Relaxed structures: Ta3Bi on amorphous HfO2

The learned potential PET-MAD made the oxide and the electrode by melting and quenching. DFT then relaxed the atoms toward forces of 0.1 eV/Å.

A periodic stack of oxide and electrode (Bi14Hf42O84Ta40), relaxed in r2SCAN:
180
Lattice="10.5 0 0 0 10.5 0 0 0 26.9379" pbc="T T T"
O 8.768 3.111 0.142
Hf 3.796 5.682 0.105
Hf 5.272 0.2 0.2
O 6.745 9.241 0.73
Hf 6.726 7.065 0.87
O 1.153 2.304 1.001
O 0.002 7.78 1.094
O 5.426 5.666 1.476
O 8.816 0.744 1.614
O 0.456 4.754 1.6
O 3.25 4.407 1.661
O 4.358 9.629 1.678
O 3.126 6.967 1.774
O 1.681 10.036 1.754
O 5.891 1.173 2.046
Hf 10.148 9.609 2.018
O 8.31 6.433 2.184
Hf 10.268 6.348 2.492
Hf 1.787 3.443 2.599
O 6.195 7.72 2.793
Hf 2.998 8.764 2.827
Hf 6.548 9.698 2.762
O 8.486 8.844 2.957
Hf 4.224 5.641 3.133
O 2.718 1.802 3.447
Hf 8.837 1.797 3.367
O 0.884 7.871 3.46
Hf 4.718 1.754 3.561
O 10.281 0.27 3.734
O 0.081 2.98 3.687
O 4.979 3.768 3.722
O 7.76 3.324 4.053
O 2.411 4.839 4.14
O 4.973 10.265 4.107
Hf 7.833 7.212 4.151
O 7.593 0.423 4.287
O 9.456 5.8 4.344
O 3.871 7.364 4.292
O 2.255 9.758 4.588
O 6.244 5.916 4.723
Hf 1.262 1.142 4.964
O 6.562 8.501 5.267
Hf 9.403 3.982 5.359
Hf 0.965 8.382 5.445
O 9.392 8.355 5.362
O 5.475 1.909 5.486
Hf 6.17 3.906 5.46
O 9.591 1.848 5.564
Hf 9.009 10.339 5.766
O 2.073 2.639 6.024
Hf 5.011 7.202 5.961
Hf 5.858 10.366 5.987
Hf 2.329 4.577 6.198
O 2.009 6.863 6.323
O 0.514 10.264 6.293
O 4.473 5.006 6.357
O 7.848 4.205 6.465
O 0.269 4.7 6.672
O 7.534 0.015 6.988
O 4.657 9.033 6.953
Bi 7.458 6.624 8.212
Ta 2.148 6.845 8.369
Ta 4.651 5.397 8.539
Ta 10.336 5.311 8.591
Bi 10.323 8.47 8.651
Bi 6.048 2.781 8.906
Ta 4.342 8.276 8.868
Bi 10.395 2.563 9.435
Bi 3.038 0.538 9.809
Bi 6.582 9.953 9.823
Ta 2.2 4.346 9.876
Ta 8.088 4.743 10.389
Ta 1.786 8.634 10.776
Ta 3.556 6.52 10.883
Ta 8.715 7.854 10.929
Ta 8.016 1.991 10.984
Ta 6.241 6.912 10.96
Ta 10.381 0.211 11.158
Ta 0.448 6.203 11.304
Ta 5.322 4.178 11.358
Ta 5.045 1.392 11.878
Ta 4.661 8.936 12.091
Ta 2.134 2.153 12.199
Ta 10.142 3.585 12.415
Ta 7.685 10.334 12.517
Ta 2.552 4.692 12.698
Ta 2.256 10.131 13.039
Ta 8.251 5.768 13.11
Ta 9.972 8.477 13.248
Ta 4.971 6.104 13.346
Ta 2.284 7.456 13.288
Ta 7.154 2.997 13.36
Ta 10.176 1.06 13.742
Ta 6.888 8.135 13.88
Ta 4.323 3.021 14.188
Ta 5.451 0.171 14.292
Ta 0.389 5.78 14.267
Ta 1.452 3.222 14.894
Ta 9.121 3.857 15.187
Ta 4.147 8.318 15.205
Ta 8.468 10.102 15.23
Ta 2.686 0.692 15.404
Ta 3.074 5.623 15.391
Ta 6.394 5.473 15.483
Ta 0.863 8.91 15.514
Ta 8.875 7.098 15.692
Bi 6.696 2.196 16.268
Bi 10.434 1.321 16.776
Bi 6.555 8.564 16.889
Bi 3.489 2.99 17.173
Bi 0.615 5.395 17.21
Bi 2.824 9.46 17.722
Bi 4.301 6.395 17.828
Bi 7.936 5.16 17.864
O 5.833 1.83 19.534
O 8.48 0.076 20.09
Hf 4.357 2.715 20.461
O 5.824 9.221 20.524
O 0.17 5.288 20.574
Hf 6.639 0.455 20.705
O 3.069 4.425 20.713
O 7.731 6.767 20.735
O 2.539 1.916 20.854
Hf 1.207 3.651 20.941
O 4.974 6.69 20.853
Hf 10.07 0.118 21.168
O 10.359 2.121 21.333
O 1.5 9.912 21.362
O 5.417 4.002 21.686
Hf 9.27 6.114 21.68
Hf 6.337 7.775 21.744
O 4.798 1.094 21.837
O 9.88 8.468 21.838
Hf 4.041 5.623 22.118
Hf 2.99 0.511 22.344
O 7.311 1.63 22.314
O 8.753 4.193 22.383
O 2.28 6.481 22.601
Hf 1.323 8.239 22.585
Hf 6.914 3.497 22.849
O 1.099 3.714 22.904
O 7.087 9.583 22.864
O 9.696 0.406 23.09
O 3.087 9.15 23.237
O 8 7.082 23.324
Hf 9.928 2.504 23.438
O 10.457 6.396 23.43
O 5.007 7.177 23.412
O 3.502 4.505 23.837
Hf 8.926 8.92 23.791
O 2.691 1.551 23.956
Hf 6.688 0.667 24.15
O 5.606 2.516 24.282
Hf 1.523 5.267 24.262
O 0.526 8.868 24.256
O 7.119 4.742 24.41
O 8.157 2.32 24.565
O 10.033 4.154 24.768
Hf 8.821 5.957 24.898
Hf 4.093 8.239 24.857
Hf 3.729 2.906 25.048
O 5.224 9.977 25.154
O 8.164 10.247 25.153
O 2.598 6.794 25.462
O 0.188 1.792 25.59
O 9.132 7.846 25.551
O 2.177 4.062 25.944
Hf 6.935 3.648 26.063
O 0.278 5.936 26.053
Hf 0.694 7.987 26.129
O 2.423 9.288 26.109
O 4.96 4.098 26.338
O 6.72 1.479 26.423
O 5.073 7.222 26.403
Hf 8.891 1.087 26.482
O 3.624 1.389 26.642
O 7.671 5.607 26.618
Hf 0.212 3.76 26.707
Hf 1.737 0.55 26.852
O 10.35 10.058 26.883

A periodic stack of oxide and electrode (Bi14Hf42O84Ta40), relaxed in r2SCAN:
180
Lattice="10.5 0 0 0 10.5 0 0 0 25.9312" pbc="T T T"
O 1.237 0.947 0.076
Hf 5.804 3.033 0.119
Hf 7.889 0.095 0.337
O 4.998 1.039 0.327
O 9.759 7.83 0.317
O 7.135 8.727 0.25
O 7.563 2.019 0.787
Hf 2.967 7.275 0.784
O 1.443 5.63 0.86
O 4.27 8.908 1.028
O 9.587 10.315 1.355
O 4.387 3.052 1.628
O 10.03 3.213 1.753
O 4.56 6.449 1.802
O 7.331 6.687 1.811
Hf 0.517 1.264 1.937
O 6.539 4.089 1.856
Hf 5.955 8.231 1.914
O 2.796 0.507 2.012
O 1.852 8.237 2.121
Hf 10.306 8.38 2.219
O 6.625 10.231 2.202
Hf 4.718 1.108 2.407
Hf 0.573 4.767 2.602
O 9.885 6.356 2.603
Hf 8.041 2.969 2.679
Hf 4.739 4.73 2.779
O 2.656 4.921 3.208
O 8.649 8.565 3.314
O 0.619 10.266 3.309
O 9.149 1.388 3.505
O 1.167 2.415 3.585
O 6.583 1.78 3.716
Hf 2.442 9.445 3.729
Hf 7.966 6.554 3.801
O 8.66 4.492 3.882
O 4.396 10.215 3.924
O 6.3 7.99 3.961
Hf 7.888 10.328 3.996
O 4.081 2.405 4.09
O 5.922 5.304 4.275
O 0.909 7.817 4.305
O 3.546 7.862 4.508
O 0.774 4.853 4.821
Hf 2.466 3.305 4.91
Hf 2.237 6.397 5.064
Hf 0.207 1.161 5.183
O 9.154 6.852 5.378
Hf 5.325 1.427 5.467
O 9.392 10.059 5.473
O 6.614 10.258 5.513
Hf 5.083 8.778 5.561
O 3.485 4.899 5.728
O 1.606 9.897 5.664
Hf 9.354 4.563 5.927
O 9.653 2.646 5.958
O 1.821 2.001 6.137
Hf 10.494 8.431 6.052
O 7.482 4.724 6.345
Hf 5.563 4.986 6.286
O 4.204 0.052 6.43
O 5.33 3.001 6.517
O 5.241 7.052 6.672
O 1.718 6.981 6.859
Ta 2.73 9.998 7.649
Ta 3.628 7.486 7.995
Bi 8.926 6.582 8.277
Bi 10.47 0.118 8.768
Ta 1.068 7.756 8.781
Bi 6.63 0.225 9.073
Bi 4.84 4.447 9.435
Bi 8.767 3.582 9.692
Bi 1.183 4.441 9.753
Ta 8.639 8.722 10.002
Ta 3.609 9.25 10.241
Ta 4.224 1.368 10.433
Ta 2.94 6.593 10.565
Bi 6.026 7.456 10.638
Ta 1.459 1.41 11.052
Ta 6.47 2.686 11.075
Ta 9.094 0.935 11.252
Ta 0.928 9.102 11.416
Ta 10.003 6.648 11.5
Ta 3.144 3.525 11.777
Ta 6.137 10.218 11.921
Ta 5.051 5.306 12.441
Ta 10.426 3.37 12.533
Ta 7.841 4.367 12.649
Ta 3.912 8.091 12.734
Ta 8.713 8.928 12.653
Ta 3.21 0.287 12.88
Ta 1.909 5.772 12.95
Ta 5.228 2.362 13.273
Ta 0.203 0.483 13.543
Ta 7.795 1.401 13.684
Ta 6.548 7.125 13.738
Ta 0.916 8.085 14.052
Ta 2.093 2.585 14.277
Ta 9.142 6.074 14.279
Ta 5.643 9.753 14.56
Ta 9.507 3.252 15.018
Ta 4.06 4.631 15.05
Ta 6.661 4.042 15.134
Ta 3.513 7.342 15.267
Bi 8.569 9.042 15.411
Ta 2.438 10.093 15.396
Ta 1.36 5.161 15.485
Ta 4.529 1.718 15.714
Bi 0.442 1.273 16.487
Ta 5.934 6.535 16.464
Bi 7.325 1.545 16.684
Bi 1.151 7.842 17.026
Ta 2.681 3.141 17.247
Bi 8.579 4.985 17.177
Bi 4.672 9.29 17.266
Ta 3.299 5.771 17.708
Ta 5.354 3.933 17.804
Bi 8.182 7.8 18.079
O 2.17 2.353 19.113
O 9.412 2.571 19.296
Hf 3.922 1.4 19.519
O 5.862 2.088 19.507
O 7.457 9.964 19.478
Hf 7.861 1.35 19.82
O 2.937 5.903 19.904
O 5.662 4.51 19.967
O 5.464 7.629 19.977
O 1.051 0.106 20.073
Hf 8.975 4.557 20.142
Hf 0.574 2.019 20.339
O 0.466 4.362 20.3
O 7.946 6.283 20.257
O 4.163 10.215 20.449
Hf 5.922 9.415 20.594
Hf 4.74 6.067 20.791
O 10.358 7.327 20.78
O 7.879 3.29 21.234
Hf 1.308 5.964 21.168
O 9.321 0.939 21.345
Hf 0.626 9.197 21.336
O 3.918 2.257 21.393
Hf 5.826 3.04 21.452
O 6.64 0.91 21.562
O 2.213 7.95 21.62
Hf 8.451 7.133 21.961
O 1.307 2.228 22.225
O 9.453 5.314 22.234
O 6.773 8.559 22.229
O 4.567 4.443 22.334
O 9.421 8.941 22.437
O 1.994 5.001 22.795
O 6.903 5.644 22.784
O 4.515 7.043 22.75
Hf 8.086 1.095 23.01
Hf 2.998 3.128 23.1
O 1.155 9.873 23.256
O 6.771 2.717 23.467
Hf 2.825 8.019 23.539
Hf 8.278 4.235 23.56
O 9.408 2.535 23.673
O 0.809 7.135 23.76
Hf 5.2 5.504 24.027
Hf 0.691 1.45 24.081
O 8.318 7.637 24.136
Hf 6.176 8.702 24.137
O 2.923 1.347 24.155
O 4.267 9.369 24.181
O 6.967 0.042 24.38
Hf 10.171 8.703 24.379
O 9.447 0.181 24.627
O 1.373 3.366 24.622
O 4.385 3.769 24.774
Hf 1.039 5.301 24.778
O 3.152 6.373 24.865
O 9.477 5.227 25.019
O 6.947 4.684 25.213
O 5.929 6.976 25.199
O 2.088 8.761 25.443
Hf 3.205 0.067 25.704
Hf 7.995 6.557 25.829

A periodic stack of oxide and electrode (Bi14Hf42O84Ta40), relaxed in r2SCAN:
180
Lattice="10.5 0 0 0 10.5 0 0 0 25.9615" pbc="T T T"
O 0.829 0.918 0.156
Hf 0.908 4.633 0.304
O 7.537 3.204 0.376
Hf 5.858 9.636 0.62
O 9.73 6.138 0.9
O 4.486 2.909 1.002
O 7.143 5.758 1.012
O 10.099 3.308 1.072
O 1.791 6.325 1.217
Hf 6.346 2.023 1.445
O 4.365 6.225 1.396
O 7.305 8.227 1.414
O 3.785 0.342 1.504
O 9.685 9.557 1.506
Hf 10.052 1.176 1.663
Hf 0.475 7.921 1.84
O 1.792 9.42 1.839
O 7.132 0.178 1.886
O 2.216 3.98 1.903
Hf 8.53 4.495 1.863
O 4.932 8.641 2.197
Hf 6.061 6.828 2.401
O 1.207 1.496 2.651
Hf 3.264 2.354 2.663
O 8.155 2.543 2.726
Hf 3.059 5.607 2.908
Hf 8.217 9.37 3.113
O 5.295 1.771 3.187
Hf 3.332 9.492 3.161
O 9.582 7.776 3.34
O 7.185 5.221 3.447
O 2.274 7.53 3.383
O 9.715 4.977 3.511
O 9.611 0.415 3.671
O 4.143 3.954 3.755
O 7.068 7.871 4.035
O 3.185 0.83 4.11
O 4.82 6.414 4.066
O 7.196 0.187 4.608
Hf 8.255 1.874 4.61
O 1.846 2.894 4.65
Hf 1.014 0.961 4.651
O 2.17 5.435 4.827
Hf 8.603 6.437 4.828
O 1.593 9.474 4.803
O 4.745 9.465 4.812
Hf 5.79 4.574 4.873
Hf 5.225 0.943 4.988
Hf 0.294 4.381 5.153
O 10.036 2.384 5.272
O 6.581 2.755 5.25
Hf 1.747 7.517 5.397
O 0.006 6.607 5.533
Hf 5.453 7.776 5.672
O 6.769 6.106 5.942
O 8.977 4.734 6.111
Hf 2.978 3.632 6.196
O 4.153 1.914 6.371
O 3.536 7.51 6.351
O 4.644 4.668 6.487
O 1.131 4.351 7.055
Bi 8.304 8.947 7.083
Bi 1.097 1.138 7.731
Ta 9.577 4.911 8.124
Ta 6.764 6.476 8.135
Ta 3.963 7.216 8.406
Ta 3.968 1.924 8.516
Bi 6.977 2.657 8.47
Ta 4.722 4.715 8.627
Bi 1.018 7.315 8.691
Ta 1.933 3.801 8.979
Ta 6.08 8.787 9.256
Ta 8.14 0.222 9.4
Ta 0.132 9.916 9.691
Ta 8.708 7.395 9.788
Ta 9.824 2.698 9.851
Ta 5.354 0.579 10.425
Ta 2.255 1.101 10.389
Ta 7.611 4.769 10.368
Ta 3.332 8.846 10.513
Ta 10.488 5.344 10.755
Ta 2.801 5.913 10.79
Ta 4.663 3.379 10.964
Ta 5.507 6.56 11.192
Ta 7.474 2.083 11.508
Ta 0.566 7.946 11.698
Ta 7.973 9.43 11.75
Ta 10.082 0.86 11.98
Bi 1.752 3.331 12.115
Ta 8.444 6.677 12.527
Ta 5.313 9.237 12.524
Ta 9.331 3.761 12.74
Ta 3.211 7.504 13.037
Ta 6.74 4.319 13.154
Bi 2.129 10.285 13.217
Bi 5.185 1.67 13.418
Ta 4.046 4.84 13.393
Ta 0.891 5.863 13.647
Ta 9.779 9.26 13.82
Ta 5.908 6.894 14.124
Ta 8.378 1.355 14.169
Ta 7.212 9.307 14.622
Ta 9.197 6.936 15.175
Ta 4.304 9.143 15.239
Ta 1.277 8.312 15.385
Ta 3.484 6.379 15.641
Bi 9.337 4.002 15.79
Bi 2.114 3.86 15.899
Bi 5.848 4.391 16.069
Bi 6.226 0.715 16.633
Bi 9.527 10.118 16.626
Bi 2.508 0.327 16.998
Bi 6.23 7.68 16.994
Ta 0.949 6.369 17.087
Ta 3.128 8.133 17.547
O 0.496 6.572 19.154
O 3.566 7.697 19.44
O 3.725 4.084 19.467
O 0.653 2.852 19.66
O 6.098 5.992 19.683
O 0.364 9.968 19.715
O 8.52 8.167 20.088
O 6.128 2.662 20.188
Hf 0.55 4.71 20.208
Hf 4.049 5.86 20.223
O 5.684 9.707 20.314
Hf 0.013 1.19 20.545
O 9.047 4.754 20.543
Hf 10.461 8.185 20.463
O 8.574 1.262 20.565
Hf 7.088 4.458 20.597
Hf 6.716 7.821 20.592
Hf 3.54 9.278 20.731
O 3.007 0.905 20.785
Hf 4.159 2.804 20.924
Hf 6.667 0.863 21.096
O 2.289 5.463 21.222
O 1.801 8.62 21.556
O 5.043 4.647 21.705
O 4.776 7.489 21.678
O 7.302 6.159 21.917
O 5.063 1.494 22.195
O 0.388 4.121 22.179
O 10.334 6.807 22.169
O 0.799 1.46 22.428
O 6.939 8.848 22.436
O 9.859 9.424 22.38
O 7.477 3.775 22.585
O 3.936 9.712 22.723
O 3.112 3.122 22.821
Hf 2.839 0.918 22.854
Hf 9.254 5.125 22.885
O 7.455 0.883 22.975
Hf 1.938 4.942 23.189
Hf 6.11 5.242 23.392
Hf 0.842 8.224 23.516
Hf 5.22 8.426 23.477
O 2.479 6.929 23.659
Hf 8.397 9.671 23.665
O 1.566 10.159 23.976
O 9.301 3.208 24.118
Hf 0.144 1.746 24.32
Hf 7.458 2.371 24.37
O 5.627 3.557 24.395
O 0.319 5.466 24.415
O 7.881 5.787 24.377
O 5.046 6.609 24.394
O 9.513 8.21 24.675
O 3.419 1.161 24.819
O 1.514 3.135 24.911
O 8.941 0.778 24.96
O 6.834 8.756 24.954
Hf 3.819 3.07 25.1
O 2.977 4.952 25.166
O 4.174 8.874 25.415
Hf 3.232 6.929 25.644
O 1.549 8.239 25.63
O 6.139 1.002 25.659
Hf 8.219 7.117 25.815
Hf 2.412 10.149 25.943

A periodic stack of oxide and electrode (Bi14Hf42O84Ta40), relaxed in r2SCAN:
180
Lattice="10.5 0 0 0 10.5 0 0 0 27.136" pbc="T T T"
Hf 5.734 4.597 0.01
O 4.724 0.584 0.196
O 8.956 8.71 0.246
Hf 3.155 2.166 0.287
Hf 3.087 7.31 0.256
O 1.21 1.617 0.683
Hf 7.31 7.478 0.778
O 8.736 3.318 1.099
O 9.065 6.332 1.106
O 1.385 6.607 1.241
O 7.247 0.061 1.295
O 3.17 9.042 1.4
O 5.652 3.11 1.533
O 3.878 5.921 1.54
O 5.571 8.053 1.745
O 0.564 9.699 1.722
O 2.942 3.608 1.817
O 6.72 5.638 1.806
Hf 5.086 10.104 1.865
Hf 7.398 2.103 2.009
O 3.419 1.091 2.223
Hf 9.14 9.751 2.209
O 0.308 3.894 2.562
Hf 8.963 4.996 2.56
Hf 2.005 5.279 2.604
O 7.989 8.152 2.72
Hf 2.163 10.089 2.95
Hf 5.198 6.252 3.014
O 8.824 1.024 3.16
O 5.826 1.181 3.196
Hf 4.256 2.789 3.221
O 7.866 3.466 3.485
O 10.332 5.962 3.804
O 4.246 9.751 3.811
O 1.229 1.015 3.892
O 5.331 4.447 4.006
O 3.158 6.423 3.98
Hf 0.716 2.819 4.253
O 2.503 3.904 4.291
O 9.554 9.324 4.31
O 7.86 5.802 4.539
O 5.647 7.501 4.558
Hf 7.643 8 4.66
O 1.884 8.893 4.651
O 4.155 2.023 5.039
O 7.064 9.831 5.085
Hf 8.711 0.698 5.204
Hf 6.951 3.909 5.225
Hf 3.769 8.239 5.171
Hf 5.364 0.544 5.266
O 7.02 1.917 5.49
O 9.804 2.285 5.573
O 0.56 4.302 5.762
Hf 9.615 5.738 5.763
Hf 0.287 8.72 5.936
Hf 2.424 5.218 5.998
O 8.936 7.686 6.237
O 0.947 6.759 6.285
O 4.268 9.709 6.454
O 3.622 6.832 6.556
O 8.475 4.217 6.659
O 9.902 10.353 6.665
Bi 2.237 1.583 7.414
Bi 5.048 4.12 7.536
Ta 10.463 3.486 7.64
Bi 6.784 0.477 8.273
Ta 0.684 6.441 8.42
Ta 3.581 7.044 8.527
Ta 8.747 7.455 8.502
Ta 7.836 4.74 8.606
Ta 3.963 9.878 8.644
Ta 10.166 10.435 8.693
Ta 2.399 4.235 8.871
Ta 6.145 8.141 9.262
Ta 4.361 2.156 9.662
Ta 1.605 8.796 9.877
Ta 8.847 1.738 10.045
Ta 1.142 1.841 10.122
Ta 4.915 5.061 10.287
Ta 10.168 4.496 10.389
Ta 8.369 9.377 10.574
Ta 7.403 6.308 10.767
Ta 2.245 6.226 10.895
Ta 5.808 0.117 10.987
Ta 7.265 3.433 11.302
Ta 10.098 7.325 11.254
Ta 4.427 8.028 11.28
Ta 2.989 0.289 11.524
Ta 2.593 3.647 11.663
Ta 0.033 10.475 12.083
Ta 9.836 2.732 12.541
Ta 4.954 2.335 12.595
Ta 6.942 8.194 12.668
Ta 1.932 8.173 12.805
Ta 7.571 0.611 12.947
Ta 5.72 5.177 12.883
Ta 8.639 5.426 12.967
Ta 0.862 5.414 13.12
Ta 1.857 1.913 13.646
Ta 4.505 10.095 13.63
Ta 9.547 8.433 13.831
Ta 7.365 3.119 14.15
Bi 4.489 7.324 14.291
Bi 3.44 4.19 14.597
Ta 9.582 0.967 14.727
Ta 1.63 10.05 14.658
Ta 4.754 1.776 15.331
Bi 10.163 3.852 15.332
Bi 7.395 6.249 15.447
Bi 6.992 9.616 15.506
Bi 1.272 7.157 15.58
Bi 3.809 9.54 16.673
Bi 1.697 1.583 16.846
Bi 9.894 9.297 16.767
Bi 7.402 2.255 16.92
Bi 4.617 1.594 18.193
O 8.997 1.525 19.923
O 0.167 8.876 20.195
Hf 10.285 0.221 20.649
O 7.97 4.501 20.559
Hf 7.971 2.686 21.186
O 1.419 6.128 21.175
O 3.612 8.235 21.209
O 2.97 4.247 21.282
O 5.475 5.917 21.341
O 5.933 2.671 21.39
O 6.252 9.783 21.439
O 8.349 7.619 21.548
Hf 3.593 6.299 21.578
Hf 10.43 7.431 21.559
O 3.366 0.968 21.721
Hf 7.38 5.803 21.938
O 8.98 10.287 22.005
Hf 4.147 2.838 22.1
Hf 0.953 4.299 22.143
Hf 4.412 9.777 22.078
O 9.893 2.939 22.206
O 0.779 0.802 22.302
O 9.701 5.597 22.419
Hf 7.476 9.051 22.762
O 7.654 1.832 23.157
O 0.687 8.169 23.166
O 2.294 2.977 23.409
O 7.569 4.454 23.488
O 6.842 7.148 23.543
Hf 9.553 1.202 23.555
O 3.446 6.546 23.581
Hf 2.233 0.994 23.719
O 4.712 3.992 23.723
O 3.036 9.61 23.722
O 4.512 1.383 23.928
O 5.568 9.243 23.865
O 1.013 4.941 23.985
Hf 6.331 2.817 24.355
Hf 9.416 4.931 24.419
Hf 2.131 7.9 24.428
O 8.491 9.991 24.424
O 0.516 0.557 24.841
O 9.572 2.802 24.989
Hf 2.941 4.537 25.005
O 9.422 6.811 25.069
Hf 5.602 7.322 25.071
Hf 4.698 10.431 25.384
O 6.5 1.042 25.547
O 3.893 8.412 25.796
O 2.733 0.666 25.871
O 1.967 6.316 25.852
O 6.971 3.694 25.998
O 4.39 5.87 26.061
O 1.825 3.394 26.249
O 4.313 3.361 26.258
O 1.219 8.526 26.273
O 6.423 8.813 26.339
Hf 7.856 10.276 26.258
O 10.157 4.858 26.443
O 6.777 6.303 26.397
Hf 10.395 6.84 26.768
Hf 0.847 10.456 26.762
Hf 10.3 2.934 26.868
O 9.463 0.812 27.027

A periodic stack of oxide and electrode (Bi14Hf42O84Ta40), relaxed in r2SCAN:
180
Lattice="10.5 0 0 0 10.5 0 0 0 27.6328" pbc="T T T"
Hf 6.148 3.674 0.024
Hf 1.333 1.068 0.236
O 8.045 4.926 0.54
Hf 0.069 8.274 0.594
Hf 7.975 0.861 0.712
O 9.874 1.76 0.739
O 6.003 1.77 1.014
O 1.444 9.751 1.154
O 0.132 4.346 1.321
O 9.2 9.607 1.292
O 1.661 7.332 1.56
O 7.045 7.004 1.674
O 2.578 4.992 1.786
O 4.175 9.201 1.786
O 6.841 9.896 1.844
O 5.851 4.362 1.948
O 9.743 7.055 2.036
O 1.508 1.964 2.125
O 8.045 2.77 2.227
Hf 10.058 2.821 2.629
Hf 7.644 5.153 2.597
Hf 0.954 5.733 2.668
Hf 8.208 8.384 2.719
Hf 2.444 8.778 2.78
O 4.241 1.069 3.029
Hf 5.842 2.568 2.962
Hf 5.465 9.96 3.3
O 9.562 4.721 3.551
Hf 2.547 1.9 3.784
O 1.68 10.346 3.806
O 1.364 3.725 4.034
O 7.916 6.537 4.07
O 1.537 7.308 4.109
O 6.593 1.115 4.17
O 9.572 1.69 4.198
O 4.24 3.222 4.167
O 9.384 9.121 4.241
O 4.066 8.74 4.294
O 6.801 8.807 4.294
O 7.019 3.891 4.385
Hf 0.051 0.099 5.06
Hf 8.91 5.407 5.435
O 1.473 1.651 5.572
Hf 7.806 2.138 5.55
O 5.271 5.896 5.754
Hf 4.882 3.98 5.871
O 0.428 5.525 5.895
Hf 4.703 7.739 5.937
Hf 1.124 3.6 6.037
Hf 7.998 8.854 5.961
Hf 1.09 7.466 6.054
O 8.554 0.312 6.175
O 9.274 3.512 6.205
O 9.09 7.2 6.403
O 0.513 9.285 6.45
O 2.995 3.916 6.535
O 6.233 2.736 6.643
O 2.91 7.517 6.736
O 6.221 8.605 6.846
Bi 1.86 0.594 8.876
Bi 8.947 10.229 9.292
Bi 5.361 1.138 9.62
Bi 1.679 4.453 9.738
Bi 4.7 6.982 9.81
Bi 8.105 3.612 10.008
Ta 6.434 9.2 10.689
Ta 10.378 1.938 10.811
Ta 3.457 9.486 10.773
Ta 3.131 2.26 11.109
Ta 1.695 7.175 11.196
Ta 7.085 5.98 11.332
Ta 0.783 9.737 11.266
Ta 9.976 5.525 11.479
Ta 8.822 8.289 11.551
Ta 7.705 1.028 11.748
Ta 5.76 3.201 11.768
Ta 3.799 5.243 11.978
Ta 1.117 3.443 12.54
Ta 4.97 0.441 12.699
Ta 5.692 7.718 12.933
Ta 8.73 3.566 13.096
Ta 2.9 8.245 13.198
Ta 2.262 0.715 13.251
Ta 9.904 0.75 13.569
Ta 0.162 8.402 13.692
Ta 6.189 4.962 13.826
Ta 8.537 6.546 13.763
Ta 3.679 3.291 13.92
Ta 7.582 9.6 13.871
Ta 1.021 5.596 14.073
Ta 6.622 2.147 14.384
Ta 3.935 6.207 14.763
Ta 4.429 9.077 15.149
Ta 0.912 2.788 15.266
Ta 4.16 1.182 15.582
Ta 8.217 4.323 15.743
Ta 1.471 0.117 15.829
Ta 6.763 7.129 15.783
Ta 8.969 1.539 16.006
Ta 1.89 7.836 15.97
Ta 9.456 9.277 16.115
Ta 9.897 6.52 16.306
Ta 5.103 4.343 16.354
Ta 2.04 5.11 16.637
Bi 6.625 10.174 16.661
Bi 4.419 6.918 17.726
Bi 2.856 2.461 17.758
Bi 6.774 2.532 17.861
Bi 10.09 3.939 18.061
Ta 7.17 5.412 18.115
Bi 10.427 0.666 18.367
Bi 8.259 7.989 18.447
Bi 0.934 7.982 18.572
O 7.145 5.146 20.142
O 2.77 1.769 20.926
O 0.538 6.031 21.139
Hf 7.119 6.934 21.243
O 5.173 7.073 21.336
O 9.401 3.663 21.433
O 7.636 1.38 21.528
O 5.408 2.788 21.648
Hf 7.478 3.488 21.605
O 8.857 7.97 21.613
O 2.281 8.54 21.622
O 0.024 9.969 21.638
Hf 1.983 0.109 21.687
O 4.117 10.191 21.71
Hf 0.359 7.832 21.825
O 6.662 9.351 21.786
Hf 0.569 4.351 22.132
Hf 5.808 0.74 22.248
O 2.717 4.677 22.26
Hf 3.506 2.833 22.386
Hf 4.225 8.33 22.429
Hf 8.556 10.003 22.45
O 7.316 5.568 22.668
O 1.249 2.446 22.806
O 7.563 3.287 23.621
O 1.94 0.026 23.689
O 4.419 1.491 23.669
O 9.449 0.904 23.82
O 6.954 0.435 23.9
O 0.635 5.244 23.933
O 0.452 7.879 23.855
O 3.052 7.449 24.038
O 8.499 8.879 24.098
Hf 2.749 5.3 24.226
O 4.823 5.565 24.155
O 5.209 8.724 24.175
Hf 0.62 1.583 24.507
Hf 6.758 5.021 24.539
O 2.982 3.334 24.638
Hf 1.821 8.959 25.036
Hf 7.945 1.88 25.071
O 6.827 7.081 25.158
Hf 6.953 9.279 25.211
Hf 10.092 6.616 25.347
O 9.778 2.79 25.393
O 6.027 3.101 25.522
Hf 4.695 7.173 25.569
Hf 4.302 2.038 25.662
O 8.531 5.236 25.672
O 0.909 0.165 26.028
O 5.475 0.382 26.067
O 3.111 5.882 26.189
O 3.424 8.75 26.317
O 0.868 7.891 26.375
O 8.012 0.164 26.451
O 0.484 5.366 26.628
O 5.812 5.495 26.696
O 9.004 7.65 26.85
O 7.88 2.65 27.046
O 1.311 2.914 26.969
O 5.915 8.359 26.992
Hf 9.689 3.849 27.148
O 3.264 0.936 27.2
O 4.11 3.443 27.287
Hf 7.328 6.704 27.315
Hf 2.398 4.541 27.54
Hf 4.527 9.869 27.512
